Relaxed structures: F-43m ZnS(110) on I-42d CaGeN2(110)

4 cells of ZnS(110) on 3 of CaGeN2(110), with [1-10] along [1-10]; the film is strained by +1.2% and −1.3% in the plane and +0.4% along its normal. The learned potential PET-MAD placed the film on the substrate, for up to three pairs of terminations. DFT then relaxed up to 6 Å on each side of the interface, with the rest of the substrate held and the rest of the film rigid, and the same atoms of each slab alone.

The interface (30 Ca, 30 Ge, 60 N, 40 S and 40 Zn atoms), relaxed in r2SCAN+rVV10:
200
Lattice="-5.6585 5.2024 0 -4.3451 -10.4047 0 0 0 50.4" pbc="T T F"
N -5.556 -5.267 6.686
N -5.994 -0.065 6.686
N -0.773 -0.065 6.686
Ca -4.687 -7.963 6.812
Ca -5.125 -2.761 6.812
Ca -5.562 2.442 6.812
Ge -7.168 -5.051 7.321
Ge -7.606 0.151 7.321
Ge -2.385 0.151 7.321
N -8.142 -3.507 7.416
N -2.921 -3.507 7.416
N -3.359 1.696 7.416
N -7.731 -6.071 8.717
N -8.168 -0.868 8.717
N -2.948 -0.868 8.717
Ca -9.875 -5.144 8.912
Ca -4.654 -5.144 8.912
Ca -5.092 0.058 8.912
Ge -7.623 -2.608 8.974
Ge -2.403 -2.608 8.974
Ge -2.841 2.594 8.974
N -5.388 -8.238 9.21
N -5.826 -3.035 9.21
N -6.264 2.167 9.21
N -8.441 -3.062 10.575
N -3.22 -3.062 10.575
N -3.658 2.141 10.575
Ge -4.565 -7.796 10.845
Ge -5.003 -2.594 10.845
Ge -5.441 2.609 10.845
Ca -7.34 -5.18 10.898
Ca -7.777 0.023 10.898
Ca -2.557 0.023 10.898
N -5.146 -6.057 11.157
N -5.584 -0.855 11.157
N -0.363 -0.855 11.157
N -4.938 -8.66 12.468
N -5.376 -3.457 12.468
N -5.814 1.745 12.468
Ge -4.783 -5.202 12.772
Ca -7.612 -2.601 12.772
Ca -2.392 -2.601 12.772
Ge -5.221 0 12.772
Ge 0 0 12.772
Ca -2.829 2.601 12.772
N -8.215 -5.647 13.076
N -2.994 -5.647 13.076
N -3.432 -0.444 13.076
N -5.605 -5.647 14.389
N -6.043 -0.444 14.389
N -0.822 -0.444 14.389
Ca -4.564 -7.804 14.694
Ge -7.393 -5.202 14.694
Ge -2.173 -5.202 14.694
Ca -5.002 -2.601 14.694
Ge -2.61 0 14.694
Ca -5.44 2.601 14.694
N -7.986 -3.457 14.998
N -2.765 -3.457 14.998
N -3.203 1.745 14.998
N -7.767 -6.059 16.311
N -2.546 -6.059 16.311
N -2.984 -0.856 16.311
Ca -4.783 -5.202 16.615
Ge -7.612 -2.601 16.615
Ge -2.392 -2.601 16.615
Ca -5.221 0 16.615
Ca 0 0 16.615
Ge -2.829 2.601 16.615
N -5.386 -8.248 16.919
N -5.824 -3.046 16.919
N -6.261 2.157 16.919
N -8.434 -3.046 18.233
N -3.213 -3.046 18.233
N -3.651 2.157 18.233
Ge -4.564 -7.804 18.537
Ca -7.393 -5.202 18.537
Ca -2.173 -5.202 18.537
Ge -5.002 -2.601 18.537
Ca -2.61 0 18.537
Ge -5.44 2.601 18.537
N -5.157 -6.059 18.841
N -5.595 -0.856 18.841
N -0.374 -0.856 18.841
N -4.958 -8.699 20.146
N -5.433 -3.442 20.131
N -5.703 1.791 20.201
Ge -4.807 -5.163 20.42
Ca -7.675 -2.664 20.428
Ca -2.187 -2.466 20.454
Ge -5.201 0.032 20.454
Ge -0.023 -0.042 20.497
Ca -2.856 2.533 20.456
N -8.244 -5.715 20.703
N -3.025 -5.664 20.668
N -3.418 -0.409 20.859
N -5.661 -5.628 21.992
N -0.832 -0.608 22.131
N -6.039 -0.374 22.064
Ge -2.165 -5.177 22.215
Ca -4.645 -7.68 22.337
Ge -7.442 -5.315 22.321
Ca -4.825 -2.36 22.272
N -2.812 -3.464 22.548
Ge -2.567 -0.01 22.505
N -8.279 -3.652 22.597
Ca -5.182 2.551 22.643
N -2.814 1.775 22.815
N -2.614 -6.113 23.724
Ge -7.508 -2.53 23.759
N -7.921 -6.183 23.887
Ge -2.27 -2.61 24.05
Ca -4.732 -5.111 24.112
N -3.125 -0.974 24.135
Ca -9.791 -4.87 24.312
N -5.879 -2.936 24.284
Ge -6.878 -7.622 24.392
N -6.396 1.985 24.639
N -5.079 -7.546 24.693
Ca -5.877 -0.339 24.748
Zn -2.858 -0.287 26.143
Zn -6.111 -3.417 26.31
S -3.538 1.966 26.333
Zn -4.212 -6.951 26.379
Zn -5.859 2.519 26.436
S -4.141 -4.471 26.591
S -7.443 -1.66 26.704
S -0.658 -0.47 26.67
S -7.45 -5.012 28.177
S -3.945 -1.134 28.159
Zn -7.035 -7.272 28.361
Zn -3.32 -3.385 28.431
S -6.68 1.494 28.366
S -4.769 -7.693 28.463
Zn -9.71 -4.69 28.515
Zn -6.269 -0.785 28.479
Zn -6.624 -4.133 30.175
Zn -3.05 -0.183 30.177
S -3.552 2.097 30.244
Zn -3.764 -6.63 30.265
S -4.295 -4.373 30.277
S -7.131 -1.839 30.317
S -0.739 -0.504 30.309
Zn -5.83 2.461 30.29
Zn -4.148 -9.912 32.162
S -4.671 -7.642 32.163
Zn -6.977 -7.31 32.162
S -7.5 -5.04 32.163
Zn -3.39 -3.409 32.162
S -3.913 -1.139 32.163
Zn -6.219 -0.808 32.162
S -6.742 1.463 32.163
Zn -3.769 -6.66 34.07
S -4.292 -4.39 34.07
Zn -6.598 -4.059 34.07
S -7.121 -1.789 34.07
S -0.705 -0.488 34.07
Zn -3.011 -0.157 34.07
S -3.534 2.113 34.07
Zn -5.84 2.444 34.07
Zn -4.148 -9.912 35.977
S -4.671 -7.642 35.977
Zn -6.977 -7.31 35.977
S -7.5 -5.04 35.977
Zn -3.39 -3.409 35.977
S -3.913 -1.139 35.977
Zn -6.219 -0.808 35.977
S -6.742 1.463 35.977
Zn -3.769 -6.66 37.884
S -4.292 -4.39 37.884
Zn -6.598 -4.059 37.884
S -7.121 -1.789 37.884
S -0.705 -0.488 37.884
Zn -3.011 -0.157 37.884
S -3.534 2.113 37.884
Zn -5.84 2.444 37.884
Zn -4.14 -9.905 39.763
S -4.657 -7.628 39.81
Zn -6.969 -7.304 39.763
S -7.486 -5.027 39.81
Zn -3.382 -3.402 39.763
S -3.899 -1.125 39.81
Zn -6.211 -0.801 39.763
S -6.728 1.476 39.81
S -4.29 -4.389 41.675
S -7.12 -1.788 41.675
S -0.703 -0.487 41.675
S -3.533 2.114 41.675
Zn -3.772 -6.664 41.773
Zn -6.601 -4.063 41.773
Zn -3.014 -0.161 41.773
Zn -5.843 2.44 41.773
Zn -6.719 -7.03 43.168
Zn -9.549 -4.429 43.168
Zn -3.132 -3.128 43.168
Zn -5.961 -0.527 43.168
S -4.605 -7.57 43.722
S -7.434 -4.969 43.722
S -3.847 -1.067 43.722
S -6.676 1.534 43.722

The strained slab of F-43m ZnS(110) alone (40 S and 40 Zn atoms), relaxed in r2SCAN+rVV10:
80
Lattice="-5.6585 5.2024 0 -4.3451 -10.4047 0 0 0 30.72" pbc="T T F"
S -4.219 -4.316 6.662
S -7.048 -1.714 6.66
S -0.63 -0.414 6.661
S -3.46 2.185 6.661
Zn -3.502 -6.375 7.216
Zn -6.333 -3.773 7.215
Zn -2.743 0.126 7.215
Zn -5.573 2.728 7.216
Zn -4.141 -9.911 8.61
Zn -6.973 -7.311 8.611
Zn -3.385 -3.409 8.611
Zn -6.215 -0.808 8.61
S -4.661 -7.636 8.712
S -7.491 -5.036 8.712
S -3.904 -1.134 8.71
S -6.732 1.467 8.711
Zn -3.752 -6.648 10.621
S -4.271 -4.372 10.576
Zn -6.582 -4.047 10.622
S -7.099 -1.772 10.576
S -0.683 -0.47 10.576
Zn -2.995 -0.146 10.621
S -3.513 2.13 10.576
Zn -5.824 2.456 10.621
Zn -4.142 -9.909 12.5
S -4.665 -7.639 12.5
Zn -6.971 -7.308 12.5
S -7.494 -5.038 12.5
Zn -3.384 -3.406 12.5
S -3.907 -1.136 12.5
Zn -6.213 -0.805 12.5
S -6.736 1.465 12.5
Zn -3.763 -6.658 14.408
S -4.286 -4.388 14.408
Zn -6.592 -4.057 14.408
S -7.115 -1.786 14.408
S -0.699 -0.486 14.408
Zn -3.005 -0.155 14.408
S -3.528 2.115 14.408
Zn -5.834 2.446 14.408
Zn -4.142 -9.909 16.315
S -4.665 -7.639 16.315
Zn -6.971 -7.308 16.315
S -7.494 -5.038 16.315
Zn -3.384 -3.406 16.315
S -3.907 -1.136 16.315
Zn -6.213 -0.805 16.315
S -6.736 1.465 16.315
Zn -3.763 -6.658 18.222
S -4.286 -4.388 18.222
Zn -6.592 -4.057 18.222
S -7.115 -1.786 18.222
S -0.699 -0.486 18.222
Zn -3.005 -0.155 18.222
S -3.528 2.115 18.222
Zn -5.834 2.446 18.222
S -4.651 -7.626 20.148
Zn -6.963 -7.301 20.101
S -7.48 -5.025 20.148
Zn -9.792 -4.7 20.101
Zn -3.376 -3.4 20.101
S -3.893 -1.123 20.148
Zn -6.205 -0.798 20.101
S -6.722 1.478 20.148
S -4.284 -4.387 22.013
S -7.114 -1.786 22.013
S -0.697 -0.485 22.013
S -3.526 2.116 22.013
Zn -3.766 -6.662 22.111
Zn -6.595 -4.061 22.111
Zn -3.008 -0.159 22.111
Zn -5.837 2.442 22.111
Zn -6.713 -7.028 23.506
Zn -9.542 -4.426 23.506
Zn -3.126 -3.126 23.506
Zn -5.955 -0.525 23.506
S -4.599 -7.568 24.06
S -7.428 -4.967 24.06
S -3.841 -1.065 24.06
S -6.67 1.536 24.06
